Relaxed crystal structures

MgZn3Ga2 (Immm), relaxed in r2SCAN+rVV10:
{"group": "Immm", "cell": {"a": 4.06, "b": 7.912, "c": 12.416}, "sites": [["Mg", "4i", 0, 0, 0.1321], ["Zn", "4g", 0, 0.3427, 0], ["Zn", "8l", 0, 0.2202, 0.3159], ["Ga", "4h", 0, 0.343, 0.5], ["Ga", "4j", 0.5, 0, 0.3109]]}

NiZnGa (P42/mmc), relaxed in r2SCAN+rVV10:
{"group": "P4_2/mmc", "cell": {"a": 4.119, "c": 5.153}, "sites": [["Ni", "2e", 0, 0, 0.25], ["Zn", "2c", 0, 0.5, 0], ["Ga", "2d", 0, 0.5, 0.5]]}

NiZnGa (P4/nmm), relaxed in r2SCAN+rVV10:
{"group": "P4/nmm", "origin": 2, "cell": {"a": 3.053, "c": 8.131}, "sites": [["Ga", "2c", 0.25, 0.25, 0.0982], ["Ni", "2c", 0.25, 0.25, 0.7588], ["Zn", "2c", 0.25, 0.25, 0.4154]]}

NiZnGa (I4/mmm), relaxed in r2SCAN+rVV10:
{"group": "I4/mmm", "cell": {"a": 2.772, "c": 20.614}, "sites": [["Ga", "4e", 0, 0, 0.0601], ["Ni", "4e", 0, 0, 0.3674], ["Zn", "4e", 0, 0, 0.2066]]}

Mo2Zn9Ga3 (P-3m1), relaxed in r2SCAN+rVV10:
{"group": "P-3m1", "cell": {"a": 5.4, "c": 8.653}, "sites": [["Mo", "2d", "1/3", "2/3", 0.2603], ["Zn", "3e", 0.5, 0, 0], ["Zn", "6i", 0.1598, 0.8402, 0.7588], ["Ga", "3f", 0.5, 0, 0.5]]}

Cu4Zn3Ga2 (R-3m), relaxed in r2SCAN+rVV10:
{"group": "R-3m", "cell": {"a": 4.097, "c": 24.931}, "sites": [["Cu", "6c", 0, 0, 0.0994], ["Cu", "6c", 0, 0, 0.2963], ["Zn", "3a", 0, 0, 0], ["Zn", "6c", 0, 0, 0.3998], ["Ga", "6c", 0, 0, 0.1965]]}

Cu4Zn3Ga2 (P4/mmm), relaxed in r2SCAN+rVV10:
{"group": "P4/mmm", "cell": {"a": 2.867, "c": 14.49}, "sites": [["Zn", "1a", 0, 0, 0], ["Cu", "2h", 0.5, 0.5, 0.1033], ["Zn", "2g", 0, 0, 0.205], ["Cu", "2h", 0.5, 0.5, 0.3107], ["Ga", "2g", 0, 0, 0.4149]]}

Cu4Zn5 (P4/mmm), relaxed in r2SCAN+rVV10:
{"group": "P4/mmm", "cell": {"a": 2.652, "c": 16.426}, "sites": [["Zn", "1a", 0, 0, 0], ["Cu", "2h", 0.5, 0.5, 0.1054], ["Zn", "2g", 0, 0, 0.2113], ["Cu", "2h", 0.5, 0.5, 0.3178], ["Zn", "2g", 0, 0, 0.4244]]}
